Relaxed structures from a DFT study of vanadium (V, which isn't a vacancy) on Cu's site in Cu (Fm-3m)

They can include metastable forms and reference structures, such as a clean host or a free molecule. Learned potentials proposed many of the starting structures, and made any amorphous part.

A periodic cell (Cu107V, net moment 2.3 μB), relaxed in PBEsol:
108
Lattice="0 0 10.6901 10.6901 0 0 0 10.6901 0" pbc="T T T"
Cu 3.565 0 0
V 7.127 0 0
Cu 10.689 0 0
Cu 1.782 1.781 0
Cu 5.33 1.797 0
Cu 8.924 1.797 0
Cu 0.009 3.572 0
Cu 3.555 3.572 0
Cu 7.127 3.562 0
Cu 1.782 5.345 0
Cu 5.345 5.345 0
Cu 8.908 5.345 0
Cu 0.009 7.118 0
Cu 3.555 7.118 0
Cu 7.127 7.128 0
Cu 1.782 8.909 0
Cu 5.33 8.893 0
Cu 8.924 8.893 0
Cu 1.782 0 1.781
Cu 5.33 0 1.797
Cu 8.924 0 1.797
Cu 0.004 1.785 1.785
Cu 3.559 1.785 1.785
Cu 7.127 1.797 1.797
Cu 1.782 3.565 1.783
Cu 5.342 3.568 1.785
Cu 8.912 3.568 1.785
Cu 0.001 5.345 1.783
Cu 3.562 5.345 1.783
Cu 7.127 5.345 1.781
Cu 1.782 7.125 1.783
Cu 5.342 7.122 1.785
Cu 8.912 7.122 1.785
Cu 0.004 8.905 1.785
Cu 3.559 8.905 1.785
Cu 7.127 8.893 1.797
Cu 0.009 0 3.572
Cu 3.555 0 3.572
Cu 7.127 0 3.562
Cu 1.782 1.783 3.565
Cu 5.342 1.785 3.568
Cu 8.912 1.785 3.568
Cu 0.002 3.565 3.565
Cu 3.562 3.565 3.565
Cu 7.127 3.572 3.572
Cu 1.782 5.345 3.565
Cu 5.343 5.345 3.565
Cu 8.91 5.345 3.565
Cu 0.002 7.125 3.565
Cu 3.562 7.125 3.565
Cu 7.127 7.118 3.572
Cu 1.782 8.907 3.565
Cu 5.342 8.905 3.568
Cu 8.912 8.905 3.568
Cu 1.782 0 5.345
Cu 5.345 0 5.345
Cu 8.908 0 5.345
Cu 0.001 1.783 5.345
Cu 3.562 1.783 5.345
Cu 7.127 1.781 5.345
Cu 1.782 3.565 5.345
Cu 5.343 3.565 5.345
Cu 8.91 3.565 5.345
Cu 0.001 5.345 5.345
Cu 3.562 5.345 5.345
Cu 7.127 5.345 5.345
Cu 1.782 7.125 5.345
Cu 5.343 7.125 5.345
Cu 8.91 7.125 5.345
Cu 0.001 8.907 5.345
Cu 3.562 8.907 5.345
Cu 7.127 8.909 5.345
Cu 0.009 0 7.118
Cu 3.555 0 7.118
Cu 7.127 0 7.128
Cu 1.782 1.783 7.125
Cu 5.342 1.785 7.122
Cu 8.912 1.785 7.122
Cu 0.002 3.565 7.125
Cu 3.562 3.565 7.125
Cu 7.127 3.572 7.118
Cu 1.782 5.345 7.125
Cu 5.343 5.345 7.125
Cu 8.91 5.345 7.125
Cu 0.002 7.125 7.125
Cu 3.562 7.125 7.125
Cu 7.127 7.118 7.118
Cu 1.782 8.907 7.125
Cu 5.342 8.905 7.122
Cu 8.912 8.905 7.122
Cu 1.782 0 8.909
Cu 5.33 0 8.893
Cu 8.924 0 8.893
Cu 0.004 1.785 8.905
Cu 3.559 1.785 8.905
Cu 7.127 1.797 8.893
Cu 1.782 3.565 8.907
Cu 5.342 3.568 8.905
Cu 8.912 3.568 8.905
Cu 0.001 5.345 8.907
Cu 3.562 5.345 8.907
Cu 7.127 5.345 8.909
Cu 1.782 7.125 8.907
Cu 5.342 7.122 8.905
Cu 8.912 7.122 8.905
Cu 0.004 8.905 8.905
Cu 3.559 8.905 8.905
Cu 7.127 8.893 8.893

A periodic cell (Cu107V, net moment 2.8 μB), relaxed in r2SCAN:
108
Lattice="0 0 10.7266 10.7266 0 0 0 10.7266 0" pbc="T T T"
Cu 3.582 0 0
V 7.151 0 0
Cu 10.72 0 0
Cu 1.788 1.786 0
Cu 5.34 1.811 0
Cu 8.962 1.811 0
Cu 0.011 3.586 0
Cu 3.565 3.586 0
Cu 7.151 3.569 0
Cu 1.788 5.363 0
Cu 5.365 5.363 0
Cu 8.938 5.363 0
Cu 0.011 7.14 0
Cu 3.565 7.14 0
Cu 7.151 7.157 0
Cu 1.788 8.94 0
Cu 5.34 8.915 0
Cu 8.962 8.915 0
Cu 1.788 0 1.786
Cu 5.34 0 1.811
Cu 8.962 0 1.811
Cu 0.006 1.793 1.793
Cu 3.569 1.793 1.793
Cu 7.151 1.811 1.811
Cu 1.788 3.578 1.79
Cu 5.359 3.582 1.793
Cu 8.944 3.582 1.793
Cu 0.002 5.363 1.79
Cu 3.573 5.363 1.79
Cu 7.151 5.363 1.786
Cu 1.788 7.149 1.79
Cu 5.359 7.145 1.793
Cu 8.944 7.145 1.793
Cu 0.006 8.934 1.793
Cu 3.569 8.934 1.793
Cu 7.151 8.915 1.811
Cu 0.011 0 3.586
Cu 3.565 0 3.586
Cu 7.151 0 3.569
Cu 1.788 1.79 3.578
Cu 5.359 1.793 3.582
Cu 8.944 1.793 3.582
Cu 0.002 3.578 3.578
Cu 3.573 3.578 3.578
Cu 7.151 3.586 3.586
Cu 1.788 5.363 3.577
Cu 5.361 5.363 3.578
Cu 8.941 5.363 3.578
Cu 0.002 7.149 3.578
Cu 3.573 7.149 3.578
Cu 7.151 7.14 3.586
Cu 1.788 8.937 3.578
Cu 5.359 8.934 3.582
Cu 8.944 8.934 3.582
Cu 1.788 0 5.363
Cu 5.365 0 5.363
Cu 8.938 0 5.363
Cu 0.002 1.79 5.363
Cu 3.573 1.79 5.363
Cu 7.151 1.786 5.363
Cu 1.788 3.577 5.363
Cu 5.361 3.578 5.363
Cu 8.941 3.578 5.363
Cu 0.002 5.363 5.363
Cu 3.574 5.363 5.363
Cu 7.151 5.363 5.363
Cu 1.788 7.149 5.363
Cu 5.361 7.149 5.363
Cu 8.941 7.149 5.363
Cu 0.002 8.937 5.363
Cu 3.573 8.937 5.363
Cu 7.151 8.94 5.363
Cu 0.011 0 7.14
Cu 3.565 0 7.14
Cu 1.788 1.79 7.149
Cu 5.359 1.793 7.145
Cu 8.944 1.793 7.145
Cu 0.002 3.578 7.149
Cu 3.573 3.578 7.149
Cu 7.151 3.586 7.14
Cu 1.788 5.363 7.149
Cu 5.361 5.363 7.149
Cu 8.941 5.363 7.149
Cu 0.002 7.149 7.149
Cu 3.573 7.149 7.149
Cu 7.151 7.14 7.14
Cu 1.788 8.937 7.149
Cu 5.359 8.934 7.145
Cu 8.944 8.934 7.145
Cu 7.151 0 7.157
Cu 1.788 0 8.94
Cu 5.34 0 8.915
Cu 8.962 0 8.915
Cu 0.006 1.793 8.934
Cu 3.569 1.793 8.934
Cu 7.151 1.811 8.915
Cu 1.788 3.578 8.937
Cu 5.359 3.582 8.934
Cu 8.944 3.582 8.934
Cu 0.002 5.363 8.937
Cu 3.573 5.363 8.937
Cu 7.151 5.363 8.94
Cu 1.788 7.149 8.937
Cu 5.359 7.145 8.934
Cu 8.944 7.145 8.934
Cu 0.006 8.934 8.934
Cu 3.569 8.934 8.934
Cu 7.151 8.915 8.915

A periodic cell (Cu107V, net moment 2.8 μB), relaxed in RPBE:
108
Lattice="0 0 11.0189 11.0189 0 0 0 11.0189 0" pbc="T T T"
Cu 3.677 0 0
V 7.346 0 0
Cu 11.014 0 0
Cu 1.836 1.836 0
Cu 5.493 1.853 0
Cu 9.199 1.853 0
Cu 0.009 3.682 0
Cu 3.664 3.682 0
Cu 7.346 3.668 0
Cu 1.836 5.509 0
Cu 5.51 5.509 0
Cu 9.181 5.509 0
Cu 0.009 7.337 0
Cu 3.664 7.337 0
Cu 7.346 7.35 0
Cu 1.836 9.183 0
Cu 5.493 9.166 0
Cu 9.199 9.166 0
Cu 1.836 0 1.836
Cu 0.005 1.84 1.84
Cu 3.668 1.84 1.84
Cu 1.836 3.675 1.838
Cu 5.506 3.678 1.84
Cu 9.186 3.678 1.84
Cu 0.002 5.509 1.838
Cu 3.671 5.509 1.838
Cu 7.346 5.509 1.836
Cu 1.836 7.344 1.838
Cu 5.506 7.341 1.84
Cu 9.186 7.341 1.84
Cu 0.005 9.179 1.84
Cu 3.668 9.179 1.84
Cu 5.493 0 1.853
Cu 9.199 0 1.853
Cu 7.346 1.853 1.853
Cu 7.346 9.166 1.853
Cu 0.009 0 3.682
Cu 3.664 0 3.682
Cu 7.346 0 3.668
Cu 1.836 1.838 3.675
Cu 5.506 1.84 3.678
Cu 9.186 1.84 3.678
Cu 0.002 3.675 3.675
Cu 3.671 3.675 3.675
Cu 7.346 3.682 3.682
Cu 1.836 5.509 3.674
Cu 5.508 5.509 3.675
Cu 9.184 5.509 3.675
Cu 0.002 7.344 3.675
Cu 3.671 7.344 3.675
Cu 7.346 7.337 3.682
Cu 1.836 9.181 3.675
Cu 5.506 9.179 3.678
Cu 9.186 9.179 3.678
Cu 1.836 0 5.509
Cu 5.51 0 5.509
Cu 9.181 0 5.509
Cu 0.002 1.838 5.509
Cu 3.671 1.838 5.509
Cu 7.346 1.836 5.509
Cu 1.836 3.674 5.509
Cu 5.508 3.675 5.509
Cu 9.184 3.675 5.509
Cu 0.001 5.509 5.509
Cu 3.672 5.509 5.509
Cu 7.346 5.509 5.509
Cu 1.836 7.345 5.509
Cu 5.508 7.344 5.509
Cu 9.184 7.344 5.509
Cu 0.002 9.181 5.509
Cu 3.671 9.181 5.509
Cu 7.346 9.183 5.509
Cu 0.009 0 7.337
Cu 3.664 0 7.337
Cu 1.836 1.838 7.344
Cu 5.506 1.84 7.341
Cu 9.186 1.84 7.341
Cu 0.002 3.675 7.344
Cu 3.671 3.675 7.344
Cu 7.346 3.682 7.337
Cu 1.836 5.509 7.345
Cu 5.508 5.509 7.344
Cu 9.184 5.509 7.344
Cu 0.002 7.344 7.344
Cu 3.671 7.344 7.344
Cu 7.346 7.337 7.337
Cu 1.836 9.181 7.344
Cu 5.506 9.179 7.341
Cu 9.186 9.179 7.341
Cu 7.346 0 7.35
Cu 1.836 0 9.183
Cu 5.493 0 9.166
Cu 9.199 0 9.166
Cu 0.005 1.84 9.179
Cu 3.668 1.84 9.179
Cu 7.346 1.853 9.166
Cu 1.836 3.675 9.181
Cu 5.506 3.678 9.179
Cu 9.186 3.678 9.179
Cu 0.002 5.509 9.181
Cu 3.671 5.509 9.181
Cu 7.346 5.509 9.183
Cu 1.836 7.344 9.181
Cu 5.506 7.341 9.179
Cu 9.186 7.341 9.179
Cu 0.005 9.179 9.179
Cu 3.668 9.179 9.179
Cu 7.346 9.166 9.166
